Relaxed surfaces of Bi2Se3 (R-3m)

Miller indices refer to the conventional cell with roughly a = 4.1 Å, c = 29.0 Å. A slab's termination, or an adsorbate's site, needn't be the most stable one. Unless it was free, the lattice is the bulk crystal's, which may come from another functional.

A (0001) slab (4 Bi and 6 Se atoms), relaxed in r2SCAN+D4:
10
Lattice="4.1483 0 0 -2.0742 3.5926 0 0 0 31.2815" pbc="T T F"
Se 0 0 7.232
Bi 2.074 1.198 8.78
Se 0 2.395 10.718
Bi 0 0 12.651
Se 2.074 1.198 14.205
Se 0 2.395 17.076
Bi 0 0 18.63
Se 2.074 1.198 20.563
Bi 0 2.395 22.502
Se 0 0 24.049

A (0 2 -2 13) slab (16 Bi and 24 Se atoms), relaxed in r2SCAN+D4:
40
Lattice="4.1483 0 0 2.0742 25.1116 0 0 0 24.8884" pbc="T T F"
Se 2.073 11.836 7.412
Bi 4.148 13.94 7.513
Se 2.073 16.035 7.462
Bi 4.147 18.67 7.714
Se 2.073 20.43 7.774
Se 4.149 23.374 8.722
Bi 4.148 0.35 8.83
Se 2.074 2.458 8.804
Bi 4.148 5.093 9.042
Se 2.073 6.851 9.145
Bi 2.074 11.443 10.082
Se 4.148 9.576 10.202
Se 4.148 13.904 10.233
Bi 2.074 16.22 10.35
Se 4.147 18.175 10.439
Bi 4.149 22.97 11.399
Se 4.148 0.298 11.548
Se 2.075 21.095 11.551
Bi 2.074 2.643 11.672
Se 4.148 4.589 11.761
Se 2.074 7.466 13.127
Bi 4.148 9.412 13.217
Se 2.074 11.756 13.34
Se 2.074 16.071 13.337
Bi 4.148 14.196 13.49
Se 4.149 18.991 14.449
Bi 2.075 20.947 14.538
Se 2.074 2.479 14.686
Se 4.149 23.263 14.656
Bi 4.149 0.612 14.806
Se 4.149 5.204 15.743
Bi 2.075 6.962 15.846
Se 4.148 9.597 16.084
Bi 2.074 11.705 16.058
Se 4.148 13.793 16.166
Se 2.076 16.736 17.115
Bi 4.15 18.496 17.175
Se 2.075 21.132 17.426
Bi 4.149 23.227 17.375
Se 4.149 0.219 17.477

A (10-14) slab (10 Bi and 15 Se atoms), relaxed in r2SCAN+D4:
25
Lattice="4.1483 0 0 0 10.9547 0 0 0 34.7391" pbc="T T F"
Se 0 10.283 7.227
Bi 2.074 9.323 8.688
Se 2.074 0.526 10.434
Se 0 7.866 10.919
Bi 0 10.489 12.097
Bi 2.074 6.856 12.775
Se 0 2.069 13.682
Se 2.074 9.261 14.107
Se 0 5.835 14.571
Bi 2.074 1.295 15.436
Bi 0 8.108 16.123
Se 2.074 3.704 16.848
Se 0 0 17.37
Se 2.074 7.25 17.891
Bi 0 2.846 18.616
Bi 2.074 9.66 19.303
Se 0 5.12 20.168
Se 2.074 1.694 20.632
Se 0 8.885 21.057
Bi 2.074 4.098 21.964
Bi 0 0.466 22.642
Se 0 3.089 23.82
Se 2.074 10.428 24.305
Bi 2.074 1.632 26.051
Se 0 0.671 27.513

A (21-31) slab (16 Bi and 24 Se atoms), relaxed in r2SCAN+D4:
40
Lattice="10.1388 0 0 -2.546 10.6761 0 0 0 26.0835" pbc="T T F"
Se 2.325 5.447 7.299
Bi 1.349 2.969 7.868
Se 7.591 10.67 8.265
Se 1.459 9.25 8.489
Bi 0.749 6.709 9.037
Bi 6.297 7.755 9.085
Se -0.718 3.78 9.404
Se 5.431 5.225 9.517
Se 3.116 2.365 9.862
Bi 8.376 1.116 10.047
Bi -0.405 10.345 10.144
Se 4.59 9.079 10.763
Se -1.807 7.665 10.887
Se 2.304 6.233 11.331
Bi 6.98 4.842 11.648
Bi 1.367 3.578 11.844
Se 6.194 2.255 12.128
Se -0.141 0.864 12.226
Se 1.385 10.016 12.574
Bi 6.238 8.673 12.936
Bi 0.506 7.443 13.148
Se 5.359 6.099 13.51
Se -0.708 4.575 13.858
Se 3.096 3.184 13.956
Bi 7.923 1.861 14.24
Bi 2.31 0.597 14.436
Se 4.44 9.882 14.753
Se -1.588 8.45 15.197
Se 2.154 7.036 15.32
Bi 7.149 5.77 15.939
Bi 0.915 4.323 16.036
Se 6.174 3.075 16.221
Se 3.859 0.215 16.566
Se -0.131 1.659 16.679
Bi 0.447 8.36 16.998
Bi 5.995 9.406 17.046
Se 5.285 6.865 17.595
Se -0.846 5.446 17.819
Bi 7.941 2.47 18.216
Se 4.419 10.668 18.784

A (10-11) slab (10 Bi and 15 Se atoms), relaxed in r2SCAN+D4:
25
Lattice="4.1483 0 0 -2.0742 9.9244 0 0 0 34.3213" pbc="T T F"
Se 0 3.679 7.399
Bi 2.074 2.263 8.436
Se 0 0.139 10.042
Se 2.074 3.715 10.792
Bi 0 8.479 11.443
Bi 0 2.221 12.038
Se 2.074 6.918 12.804
Se 2.074 0.381 13.501
Se 0 4.05 14.387
Bi 2.074 8.545 15.024
Bi 2.074 2.721 15.768
Se 0 7.148 16.402
Se 0 0.867 17.161
Se 2.074 4.511 17.92
Bi 0 8.937 18.553
Bi 0 3.113 19.297
Se 2.074 7.609 19.935
Se 2.074 1.353 20.82
Se 0 4.74 21.518
Bi 2.074 9.438 22.283
Bi 2.074 3.179 22.878
Se 0 7.944 23.53
Se 0 1.595 24.279
Bi 0 9.395 25.886
Se 2.074 7.979 26.923

A (12-32) slab (16 Bi and 24 Se atoms), relaxed in r2SCAN+D4:
40
Lattice="10.9755 0 0 -4.7038 9.8934 0 0 0 25.0903" pbc="T T F"
Se -1.605 3.374 7.301
Bi 0.58 1.775 7.662
Se -1.553 9.648 7.801
Bi 0.962 7.642 8.342
Se 5.475 3.247 8.488
Se 3.23 6.174 8.511
Bi 7.768 1.895 8.841
Se 5.575 9.647 8.921
Bi -3.057 7.961 9.374
Se -0.701 6.042 9.818
Bi 3.962 1.499 9.928
Se 1.546 3.063 9.862
Se 1.53 9.31 10.407
Bi 3.966 7.242 10.85
Se 6.3 5.839 11.178
Se 8.593 2.983 11.296
Bi -0.012 1.377 11.607
Se -2.419 9.182 11.728
Bi 0.076 7.226 12.172
Se 2.379 5.709 12.504
Se 4.677 2.818 12.586
Bi 6.98 1.301 12.919
Se 4.771 9.238 13.363
Bi 7.067 7.15 13.484
Se -1.537 5.543 13.795
Se 0.756 2.688 13.912
Bi 3.09 1.285 14.241
Se 0.822 9.11 14.683
Se 5.51 5.464 15.228
Bi 3.093 7.028 15.162
Se 7.757 2.485 15.272
Bi 10.113 0.565 15.717
Bi -0.713 6.631 16.249
Se -3.223 8.773 16.169
Se 3.826 2.353 16.58
Se 1.581 5.28 16.603
Bi 6.094 0.885 16.748
Se 3.904 8.773 17.289
Bi 6.476 6.752 17.428
Se -2.315 5.153 17.79

A (1 2 -3 14) slab (20 Bi and 30 Se atoms), relaxed in r2SCAN+D4:
50
Lattice="10.9755 0 0 0 11.7138 0 0 0 26.9858" pbc="T T F"
Se 0.031 5.109 7.38
Bi 8.825 6.68 7.873
Se 6.323 8.721 8.309
Se 7.117 4.658 8.363
Bi 4.897 6.479 8.942
Bi 3.699 10.614 9.13
Se 2.471 8.207 9.425
Se 1.507 0.432 9.497
Se 3.205 3.765 9.563
Bi 0.864 5.195 9.899
Bi 10.87 10.125 10.154
Se 9.388 7.188 10.491
Se 8.592 11.505 10.506
Se 10.232 3.041 10.748
Bi 7.107 9.284 11.026
Bi 7.841 4.621 11.201
Se 5.464 6.521 11.617
Se 4.686 10.74 11.681
Se 6.267 2.345 11.841
Bi 3.883 3.834 12.207
Bi 3.092 8.432 12.371
Se 0.736 9.981 12.831
Se 2.331 1.66 13.033
Se 1.631 5.861 12.992
Bi 0.053 3.191 13.407
Bi 10.138 7.749 13.578
Se 8.561 5.079 13.994
Se 7.86 9.281 13.953
Se 9.456 0.959 14.155
Bi 7.1 2.508 14.615
Bi 6.309 7.106 14.779
Se 3.925 8.595 15.145
Se 5.505 0.2 15.305
Se 4.727 4.419 15.369
Bi 2.35 6.319 15.784
Bi 3.084 1.656 15.96
Se 10.935 7.9 16.238
Se 0.804 3.753 16.495
Se 1.599 11.149 16.48
Bi 10.297 0.815 16.831
Bi 9.328 5.745 17.087
Se 6.986 7.176 17.423
Se 8.684 10.508 17.489
Se 7.72 2.734 17.561
Bi 6.493 0.326 17.855
Bi 5.294 4.462 18.044
Se 3.075 6.282 18.623
Se 3.868 2.219 18.677
Bi 1.366 4.26 19.113
Se 10.16 5.831 19.606

A (01-18) slab (12 Bi and 18 Se atoms), relaxed in r2SCAN+D4:
30
Lattice="4.1483 0 0 0 13.7419 0 0 0 28.7627" pbc="T T F"
Se 0 4.512 7.292
Bi 2.074 6.541 7.652
Se 0 8.653 7.909
Bi 2.074 11.204 8.432
Se 0 12.951 8.674
Se 2.074 1.916 9.808
Bi 0 3.829 9.953
Se 2.074 6.183 10.358
Bi 0 8.485 10.774
Se 2.074 10.412 11.092
Se 0 13.252 12.436
Bi 2.074 1.506 12.668
Se 0 3.693 13.078
Bi 2.074 6.007 13.626
Se 0 7.898 13.74
Se 2.074 10.787 15.022
Bi 0 12.678 15.137
Se 2.074 1.25 15.685
Bi 0 3.437 16.095
Se 2.074 5.432 16.327
Se 0 8.273 17.671
Bi 2.074 10.199 17.988
Se 0 12.501 18.404
Bi 2.074 1.114 18.809
Se 0 3.026 18.955
Se 2.074 5.733 20.089
Bi 0 7.481 20.33
Se 2.074 10.031 20.854
Bi 0 12.144 21.111
Se 2.074 0.431 21.471

A (01-15) slab (10 Bi and 15 Se atoms), relaxed in r2SCAN+D4:
25
Lattice="4.1483 0 0 2.0742 11.5287 0 0 0 27.2137" pbc="T T F"
Se 2.074 8.341 7.264
Bi 4.148 6.579 7.406
Se 2.074 3.977 7.453
Bi 4.148 1.866 7.669
Se 4.148 11.348 7.8
Se 4.148 6.394 10.179
Bi 2.074 4.456 10.3
Se 4.148 2.105 10.4
Bi 4.148 11.306 10.559
Se 2.074 9.366 10.827
Se 2.074 4.544 13.277
Se 2.074 0.334 13.607
Bi 4.148 2.654 13.596
Bi 2.074 9.541 13.618
Se 4.148 7.652 13.937
Se 4.148 2.829 16.387
Bi 2.074 0.89 16.654
Se 2.074 10.091 16.813
Bi 4.148 7.739 16.914
Se 2.074 5.802 17.035
Se 2.074 0.848 19.414
Bi 2.074 10.33 19.545
Bi 2.074 5.617 19.807
Se 4.148 8.219 19.761
Se 4.148 3.855 19.949

A (01-12) slab (10 Bi and 15 Se atoms), relaxed in r2SCAN+D4:
25
Lattice="4.1483 0 0 0 10.1388 0 0 0 31.4317" pbc="T T F"
Se 0 2.367 7.227
Bi 2.074 0.743 7.915
Se 0 8.39 8.744
Bi 2.074 6.422 9.565
Se 0 4.515 10.336
Se 2.074 1.396 10.616
Bi 0 9.71 11.304
Se 2.074 7.494 12.095
Bi 0 5.332 12.963
Se 2.074 3.555 13.795
Se 0 0.509 14.142
Bi 2.074 8.946 15.014
Se 0 6.744 15.716
Bi 2.074 4.542 16.418
Se 0 2.84 17.29
Se 2.074 9.934 17.637
Bi 0 8.156 18.469
Se 2.074 5.995 19.337
Bi 0 3.779 20.128
Se 2.074 1.954 20.815
Se 0 8.973 21.095
Bi 2.074 7.066 21.867
Se 0 5.098 22.688
Bi 2.074 2.607 23.517
Se 0 0.983 24.205
